Relaxed structures: Pnma TiSi(210) on Fm-3m HfN(100)

2 cells of TiSi(210) on 9 of HfN(100), with [001] along [011]; the film is strained by −1.7% and −4.0% in the plane and +1.3% along its normal. The learned potential PET-MAD placed the film on the substrate, for up to three pairs of terminations. DFT then relaxed up to 6 Å on each side of the interface, with the rest of the substrate held and the rest of the film rigid, and the same atoms of each slab alone.

The strained slab of Pnma TiSi(210) alone (40 Si and 40 Ti atoms), relaxed in r2SCAN+rVV10:
80
Lattice="9.5759 0 0 0 9.5759 0 0 0 24" pbc="T T F"
Si 2.649 3.207 6.528
Si 7.436 3.207 6.528
Si 1.714 7.994 6.528
Si 6.502 7.994 6.528
Ti 2.784 0.751 6.953
Ti 7.572 0.751 6.953
Ti 1.579 5.539 6.953
Ti 6.367 5.539 6.953
Si 0.336 0.127 7.308
Si 5.124 0.127 7.308
Si 4.027 4.915 7.309
Si 8.815 4.915 7.309
Ti 0.351 2.652 7.464
Ti 5.139 2.652 7.464
Ti 4.012 7.44 7.464
Ti 8.8 7.44 7.464
Si 1.637 1.047 9.146
Si 6.425 1.047 9.146
Si 2.726 5.835 9.147
Si 7.514 5.835 9.147
Ti 2.747 3.325 9.245
Ti 7.534 3.325 9.245
Ti 1.617 8.113 9.245
Ti 6.405 8.113 9.245
Ti 3.982 0.451 9.795
Ti 8.77 0.451 9.795
Ti 0.381 5.239 9.795
Ti 5.169 5.239 9.795
Si 0.261 2.734 9.984
Si 5.049 2.734 9.984
Si 4.102 7.522 9.984
Si 8.89 7.522 9.984
Si 1.696 3.672 11.585
Si 6.484 3.672 11.585
Si 2.668 8.46 11.585
Si 7.456 8.46 11.585
Ti 1.611 1.157 11.729
Ti 6.399 1.157 11.729
Ti 2.753 5.946 11.729
Ti 7.541 5.946 11.729
Ti 4.008 3.079 12.269
Ti 8.796 3.079 12.269
Ti 0.356 7.867 12.268
Ti 5.144 7.867 12.268
Si 4.075 0.574 12.404
Si 8.863 0.574 12.404
Si 0.289 5.362 12.405
Si 5.077 5.362 12.405
Si 2.645 1.494 14.013
Si 7.433 1.494 14.013
Si 1.718 6.281 14.015
Si 6.506 6.281 14.015
Ti 1.595 3.781 14.184
Ti 6.383 3.781 14.184
Ti 2.767 8.569 14.184
Ti 7.555 8.569 14.184
Ti 0.342 0.9 14.751
Ti 5.13 0.9 14.751
Si 4.039 3.181 14.822
Si 8.827 3.181 14.822
Ti 4.021 5.687 14.751
Ti 8.809 5.687 14.751
Si 0.324 7.969 14.823
Si 5.112 7.969 14.823
Ti 2.748 1.561 16.524
Ti 7.536 1.561 16.524
Ti 1.617 6.349 16.526
Ti 6.405 6.349 16.526
Si 2.732 4.091 16.651
Si 7.52 4.091 16.651
Si 1.63 8.88 16.654
Si 6.418 8.88 16.654
Ti 0.384 3.466 17.018
Ti 5.172 3.466 17.018
Ti 3.978 8.255 17.018
Ti 8.766 8.255 17.018
Si 0.271 1.01 17.472
Si 5.059 1.01 17.472
Si 4.093 5.801 17.47
Si 8.882 5.801 17.47
